Relaxed structures: P3221 SiO2(10-10) on Cmc21 Gd3GaO6(110)

3 cells of SiO2(10-10) on 2 of Gd3GaO6(110), with [0001] along [001]; the film is strained by +1.2% and −2.3% in the plane and +0.2% along its normal. The learned potential PET-MAD placed the film on the substrate, for up to three pairs of terminations. DFT then relaxed up to 6 Å on each side of the interface, with the rest of the substrate held and the rest of the film rigid, and the same atoms of each slab alone.

The strained slab of P3221 SiO2(10-10) alone (90 O and 45 Si atoms), relaxed in r2SCAN+rVV10:
135
Lattice="5.4484 0 0 0 14.2815 0 0 0 34.56" pbc="T T F"
O 0.352 9.418 6.749
O 2.532 4.581 6.829
O 2.562 2.076 6.869
O 2.742 11.076 6.859
O 0.601 14.123 6.926
O 5.122 4.579 7.021
O 5.192 2.17 7.27
Si 3.852 3.374 7.273
Si 1.173 1.43 7.424
Si 1.408 10.543 7.369
Si 1.134 5.139 7.488
O 0.884 6.841 7.462
Si 5.156 13.11 7.741
Si 0.29 8.251 7.867
O 0.326 11.681 7.996
O 3.762 13.421 8.422
O 4.313 8.272 8.699
O 1.704 9.296 8.667
O 1.648 0.831 8.941
O 3.668 3.395 8.88
O 1.493 5.02 9.104
Si 3.131 9.01 9.595
Si 2.863 14.246 9.572
Si 2.878 4.46 9.746
O 4.053 0.796 10.244
O 3.941 5.605 10.22
O 3.935 10.284 10.211
O 2.196 13.242 10.69
O 2.344 8.305 10.836
O 2.393 3.611 11.015
O 5.3 2.769 11.368
O 5.294 7.522 11.36
O 5.299 12.255 11.35
Si 4.691 1.308 11.618
Si 4.672 6.033 11.59
Si 4.659 10.792 11.583
Si 1.073 3.663 11.9
Si 1.073 8.423 11.9
Si 1.073 13.184 11.9
O 0.471 0.378 12.129
O 0.471 5.138 12.129
O 0.471 9.899 12.129
O 3.5 1.279 12.702
O 3.5 6.04 12.702
O 3.5 10.8 12.702
O 1.684 3.127 13.291
O 1.684 7.887 13.291
O 1.684 12.648 13.291
Si 2.88 2.204 13.867
Si 2.88 6.965 13.867
Si 2.88 11.725 13.867
O 4.076 3.127 14.443
O 4.076 7.887 14.443
O 4.076 12.648 14.443
O 2.262 1.278 15.033
O 2.262 6.038 15.033
O 2.262 10.799 15.033
O 5.287 0.379 15.605
O 5.287 5.14 15.605
O 5.287 9.9 15.605
Si 4.687 3.663 15.833
Si 4.687 8.424 15.833
Si 4.687 13.184 15.833
Si 1.073 1.283 16.128
Si 1.073 6.043 16.128
Si 1.073 10.804 16.128
O 0.471 2.758 16.357
O 0.471 7.519 16.357
O 0.471 12.279 16.357
O 3.5 3.66 16.93
O 3.5 8.42 16.93
O 3.5 13.181 16.93
O 1.684 0.747 17.519
O 1.684 5.507 17.519
O 1.684 10.268 17.519
Si 2.88 4.585 18.095
Si 2.88 9.345 18.095
Si 2.88 14.105 18.095
O 4.076 0.747 18.671
O 4.076 5.507 18.671
O 4.076 10.268 18.671
O 2.262 3.658 19.261
O 2.262 8.419 19.261
O 2.262 13.179 19.261
O 5.287 2.759 19.833
O 5.287 7.52 19.833
O 5.287 12.28 19.833
Si 4.687 1.283 20.061
Si 4.687 6.043 20.061
Si 4.687 10.804 20.061
Si 1.073 3.663 20.356
Si 1.073 8.423 20.356
Si 1.073 13.184 20.356
O 0.471 0.378 20.585
O 0.471 5.138 20.585
O 0.471 9.899 20.585
O 3.5 1.279 21.158
O 3.5 6.04 21.158
O 3.5 10.8 21.158
O 1.676 3.12 21.749
O 1.676 7.881 21.749
O 1.676 12.642 21.749
Si 2.866 2.191 22.322
Si 2.866 6.952 22.322
Si 2.866 11.712 22.322
O 4.043 3.11 22.939
O 4.043 7.87 22.939
O 4.043 12.631 22.939
O 2.243 1.253 23.479
O 2.243 6.014 23.479
O 2.243 10.774 23.479
O 5.253 0.381 24.054
O 5.253 5.141 24.054
O 5.253 9.902 24.054
Si 4.68 3.657 24.308
Si 4.68 8.418 24.308
Si 4.68 13.178 24.308
Si 1.051 1.268 24.569
Si 1.051 6.028 24.569
Si 1.051 10.789 24.569
O 0.47 2.749 24.808
O 0.47 7.51 24.808
O 0.47 12.27 24.808
O 3.519 3.716 25.446
O 3.519 8.476 25.446
O 3.519 13.237 25.446
O 1.649 0.692 25.955
O 1.649 5.453 25.955
O 1.649 10.213 25.955
Si 3 0.04 26.528
Si 3 4.8 26.528
Si 3 9.561 26.528
O 3.693 0.445 27.803
O 3.693 5.205 27.803
O 3.693 9.966 27.803

The interface (12 Ga, 36 Gd, 162 O and 45 Si atoms), relaxed in r2SCAN+rVV10:
255
Lattice="5.4484 0 0 0 14.2815 0 0 0 56" pbc="T T F"
O 1.18 6.855 7.489
O 1.18 13.996 7.489
O 1.304 2.862 7.739
O 1.304 10.003 7.739
Gd 0.459 4.82 7.766
Gd 0.459 11.961 7.766
Ga 0.491 1.279 8.22
Ga 0.491 8.42 8.22
O 4.146 1.398 8.539
O 4.146 8.539 8.539
O 4.213 4.799 9.01
O 4.213 11.94 9.01
Gd 2.949 6.745 9.115
Gd 2.949 13.886 9.115
Gd 2.767 3.044 9.645
O 1.555 4.996 9.574
Gd 2.767 10.184 9.645
O 1.555 12.137 9.574
O 1.464 1.11 9.89
O 1.464 8.251 9.89
O 4.154 6.877 10.996
O 4.154 14.018 10.996
Gd 0.008 4.856 11.177
Gd 0.008 11.997 11.177
O 4.22 2.964 11.38
O 4.22 10.104 11.38
O 1.492 3.222 11.666
O 1.492 10.363 11.666
Gd 0.26 1.367 11.778
Gd 0.26 8.508 11.778
O 1.312 6.468 12.387
O 1.312 13.609 12.387
Ga 3.138 6.652 12.525
Ga 3.138 13.793 12.525
O 4.097 5.167 13.136
O 4.097 12.308 13.136
Gd 2.968 3.183 13.257
Gd 2.968 10.324 13.257
O 3.892 0.855 13.597
O 3.892 7.995 13.597
O 1.168 1.53 14.135
O 1.168 8.67 14.135
Gd 0.243 6.341 14.475
Gd 0.243 13.482 14.475
O 1.372 4.358 14.596
O 1.372 11.499 14.596
Ga 0.413 2.873 15.207
Ga 0.413 10.013 15.207
O 4.043 3.081 15.373
O 4.043 10.222 15.373
Gd 2.968 1.04 15.943
Gd 2.968 8.181 15.943
O 4.209 6.309 16.126
O 4.209 13.449 16.126
O 1.485 6.579 16.342
O 1.485 13.72 16.342
Gd 2.716 4.657 16.631
Gd 2.716 11.798 16.631
O 1.372 2.607 16.791
O 1.372 9.748 16.791
O 4.097 1.363 17.904
O 4.097 8.504 17.904
Gd 5.44 6.453 18.064
Gd 5.44 13.594 18.064
O 4.209 4.531 18.353
O 4.209 11.672 18.353
O 1.485 4.802 18.569
O 1.485 11.943 18.569
Gd 0.243 2.929 18.752
Gd 0.243 10.07 18.752
O 1.318 0.888 19.321
O 1.318 8.029 19.321
Ga 3.138 1.097 19.488
Ga 3.138 8.238 19.488
O 4.097 6.752 20.098
O 4.097 13.893 20.098
Gd 2.968 4.769 20.219
Gd 2.968 11.91 20.219
O 3.892 2.44 20.559
O 3.892 9.581 20.559
O 1.168 3.115 21.098
O 1.168 10.256 21.098
Gd 0.243 0.786 21.438
Gd 0.243 7.927 21.438
O 1.372 5.944 21.559
O 1.372 13.084 21.559
Ga 0.405 4.453 22.127
Ga 0.439 11.593 22.177
O 4.071 11.81 22.349
O 4.049 4.642 22.44
Gd 3 9.768 22.933
Gd 2.938 2.633 23.032
O 4.237 0.835 23.098
O 4.216 7.873 23.089
O 1.501 1.002 23.295
O 1.476 8.195 23.276
Gd 2.679 6.277 23.571
Gd 2.746 13.412 23.585
O 1.312 4.166 23.7
O 1.395 11.319 23.768
O 4.167 10.047 24.889
Gd 0.019 8.082 25.034
Gd 0.079 0.983 25.056
O 4.234 13.399 25.23
O 3.881 2.693 25.254
O 1.36 6.295 25.335
O 4.042 6.321 25.509
Gd 0.055 4.518 25.58
O 1.581 13.543 25.589
Gd 0.155 11.749 25.664
O 1.208 2.739 26.112
O 1.943 8.671 26.262
Ga 3.182 9.933 26.538
Ga 2.85 2.718 26.835
Gd 2.598 6.763 27.089
O 3.732 11.511 27.16
Gd 3.092 13.518 27.177
O 5.065 0.42 27.297
O 4.567 8.794 27.394
O 0.986 10.813 27.533
O 4.087 3.951 27.672
O 0.88 5.316 27.668
O 2.106 1.371 28.103
Si 0.11 9.732 28.332
Si 0.583 0.829 28.502
Si 5.168 4.751 28.613
O 4.275 6.007 29.211
O 1.098 8.704 29.208
O 1.04 13.741 29.33
O 4.982 1.618 29.463
O 4.677 10.434 29.511
O 0.491 4.052 29.867
O 3.254 12.649 30.095
O 3.071 3.243 30.314
O 3.252 8.017 30.425
Si 3.878 1.858 30.606
Si 1.896 8.882 30.613
Si 3.786 11.179 30.584
Si 2.036 13.61 30.613
Si 3.704 6.5 30.653
Si 1.812 4.143 30.801
O 2.738 0.748 30.899
O 2.355 5.659 30.936
O 2.403 10.385 30.905
O 4.781 1.888 31.933
O 4.779 6.434 31.853
O 1.074 8.386 31.908
O 4.694 11.339 31.91
O 1.245 13.099 31.926
O 1.335 3.693 32.259
Si 0.053 7.531 32.82
Si 0.104 12.348 32.822
Si 0.108 2.88 32.905
O 4.443 3.904 33.443
O 4.405 8.547 33.444
O 4.493 13.404 33.447
O 0.809 2.004 34.032
O 0.809 6.764 34.032
O 0.809 11.525 34.032
O 3.233 1.105 34.605
O 3.233 5.866 34.605
O 3.233 10.626 34.605
Si 3.833 4.389 34.833
Si 3.833 9.15 34.833
Si 3.833 13.91 34.833
Si 1.999 2.009 35.128
Si 1.999 6.769 35.128
Si 1.999 11.53 35.128
O 2.6 3.484 35.356
O 2.6 8.245 35.356
O 2.6 13.005 35.356
O 5.02 4.386 35.93
O 5.02 9.146 35.93
O 5.02 13.907 35.93
O 1.387 1.473 36.519
O 1.387 6.233 36.519
O 1.387 10.994 36.519
Si 0.191 0.55 37.094
Si 0.191 5.311 37.094
Si 0.191 10.071 37.094
O 4.444 1.472 37.67
O 4.444 6.233 37.67
O 4.444 10.993 37.67
O 0.809 4.384 38.26
O 0.809 9.145 38.26
O 0.809 13.905 38.26
O 3.233 3.485 38.833
O 3.233 8.246 38.833
O 3.233 13.006 38.833
Si 3.833 2.009 39.061
Si 3.833 6.769 39.061
Si 3.833 11.53 39.061
Si 1.999 4.389 39.355
Si 1.999 9.149 39.355
Si 1.999 13.91 39.355
O 2.6 1.104 39.584
O 2.6 5.864 39.584
O 2.6 10.625 39.584
O 5.02 2.005 40.158
O 5.02 6.766 40.158
O 5.02 11.526 40.158
O 1.387 3.853 40.747
O 1.387 8.614 40.747
O 1.387 13.374 40.747
Si 0.191 2.93 41.322
Si 0.191 7.691 41.322
Si 0.191 12.451 41.322
O 4.444 3.853 41.898
O 4.444 8.613 41.898
O 4.444 13.374 41.898
O 0.809 2.004 42.488
O 0.809 6.764 42.488
O 0.809 11.525 42.488
O 3.233 1.105 43.061
O 3.233 5.866 43.061
O 3.233 10.626 43.061
Si 3.833 4.389 43.289
Si 3.833 9.15 43.289
Si 3.833 13.91 43.289
Si 1.992 2.012 43.584
Si 1.992 6.773 43.584
Si 1.992 11.533 43.584
O 2.604 3.485 43.829
O 2.604 8.246 43.829
O 2.604 13.006 43.829
O 5.051 4.353 44.364
O 5.051 9.114 44.364
O 5.051 13.874 44.364
O 1.323 1.512 44.96
O 1.323 6.273 44.96
O 1.323 11.033 44.96
Si 0.188 0.529 45.545
Si 0.188 5.289 45.545
Si 0.188 10.05 45.545
O 4.36 1.196 46.238
O 4.36 5.957 46.238
O 4.36 10.717 46.238
O 0.967 4.394 46.667
O 0.967 9.155 46.667
O 0.967 13.915 46.667
O 2.725 2.645 47.473
O 2.725 7.406 47.473
O 2.725 12.166 47.473
Si 2.181 4.086 47.603
Si 2.181 8.847 47.603
Si 2.181 13.607 47.603
Si 4.028 1.659 47.805
Si 4.028 6.42 47.805
Si 4.028 11.18 47.805
O 3.07 0.364 48.365
O 3.07 5.125 48.365
O 3.07 9.885 48.365
O 5.223 2.183 48.607
O 5.223 6.944 48.607
O 5.223 11.704 48.607

The strained slab of P3221 SiO2(10-10) alone (90 O and 45 Si atoms), relaxed in r2SCAN+rVV10:
135
Lattice="5.4484 0 0 0 14.2815 0 0 0 34.56" pbc="T T F"
O 0.262 4.976 6.498
O 1.239 10.789 6.949
O 1.625 1.745 7.61
Si 0.023 5.154 7.97
Si 0.402 10.327 8.113
Si 0.534 0.993 8.331
O 4.475 1.454 8.626
O 4.398 6.16 8.635
O 4.46 10.946 8.628
O 0.811 4.46 9.196
O 0.836 9.186 9.182
O 0.822 13.944 9.219
O 3.241 3.501 9.787
O 3.256 8.226 9.79
O 3.257 12.989 9.796
Si 3.808 2.01 9.991
Si 3.836 6.741 10.026
Si 3.846 11.51 10.009
Si 1.992 4.4 10.29
Si 2.021 9.132 10.292
Si 2.03 13.892 10.312
O 2.603 10.618 10.527
O 2.6 1.099 10.555
O 2.586 5.87 10.566
O 5.012 1.998 11.093
O 5.032 6.743 11.113
O 5.038 11.507 11.107
O 1.383 3.833 11.67
O 1.392 8.602 11.676
O 1.406 13.354 11.696
Si 0.194 2.915 12.263
Si 0.203 7.68 12.268
Si 0.204 12.442 12.271
O 4.456 3.845 12.848
O 4.461 8.611 12.847
O 4.46 13.37 12.846
O 0.829 2.005 13.438
O 0.829 6.765 13.438
O 0.829 11.525 13.438
O 3.253 1.106 14.011
O 3.253 5.866 14.011
O 3.253 10.627 14.011
Si 3.852 4.39 14.238
Si 3.852 9.15 14.238
Si 3.852 13.911 14.238
Si 2.019 2.009 14.533
Si 2.019 6.77 14.533
Si 2.019 11.53 14.533
O 2.62 3.485 14.762
O 2.62 8.245 14.762
O 2.62 13.006 14.762
O 5.04 4.386 15.335
O 5.04 9.147 15.335
O 5.04 13.907 15.335
O 1.407 1.473 15.924
O 1.407 6.234 15.924
O 1.407 10.994 15.924
Si 0.211 0.551 16.5
Si 0.211 5.311 16.5
Si 0.211 10.072 16.5
O 4.463 1.473 17.076
O 4.463 6.234 17.076
O 4.463 10.994 17.076
O 0.829 4.385 17.666
O 0.829 9.145 17.666
O 0.829 13.906 17.666
O 3.253 3.486 18.238
O 3.253 8.246 18.238
O 3.253 13.007 18.238
Si 3.852 2.01 18.466
Si 3.852 6.77 18.466
Si 3.852 11.531 18.466
Si 2.019 4.389 18.761
Si 2.019 9.15 18.761
Si 2.019 13.91 18.761
O 2.62 1.104 18.99
O 2.62 5.865 18.99
O 2.62 10.625 18.99
O 5.04 2.006 19.563
O 5.04 6.766 19.563
O 5.04 11.527 19.563
O 1.407 3.853 20.152
O 1.407 8.614 20.152
O 1.407 13.374 20.152
Si 0.211 2.931 20.728
Si 0.211 7.691 20.728
Si 0.211 12.452 20.728
O 4.463 3.853 21.304
O 4.463 8.614 21.304
O 4.463 13.374 21.304
O 0.829 2.005 21.894
O 0.829 6.765 21.894
O 0.829 11.525 21.894
O 3.253 1.106 22.466
O 3.253 5.866 22.466
O 3.253 10.627 22.466
Si 3.852 4.39 22.694
Si 3.852 9.15 22.694
Si 3.852 13.911 22.694
Si 2.012 2.013 22.989
Si 2.012 6.773 22.989
Si 2.012 11.534 22.989
O 2.623 3.486 23.235
O 2.623 8.246 23.235
O 2.623 13.007 23.235
O 5.07 4.354 23.769
O 5.07 9.114 23.769
O 5.07 13.875 23.769
O 1.343 1.513 24.366
O 1.343 6.273 24.366
O 1.343 11.034 24.366
Si 0.208 0.529 24.951
Si 0.208 5.29 24.951
Si 0.208 10.05 24.951
O 4.38 1.197 25.643
O 4.38 5.957 25.643
O 4.38 10.718 25.643
O 0.986 4.394 26.073
O 0.986 9.155 26.073
O 0.986 13.915 26.073
O 2.745 2.646 26.879
O 2.745 7.406 26.879
O 2.745 12.167 26.879
Si 2.201 4.087 27.009
Si 2.201 8.847 27.009
Si 2.201 13.608 27.009
Si 4.048 1.66 27.21
Si 4.048 6.42 27.21
Si 4.048 11.181 27.21
O 3.09 0.365 27.77
O 3.09 5.125 27.77
O 3.09 9.886 27.77
O 5.243 2.184 28.013
O 5.243 6.944 28.013
O 5.243 11.705 28.013
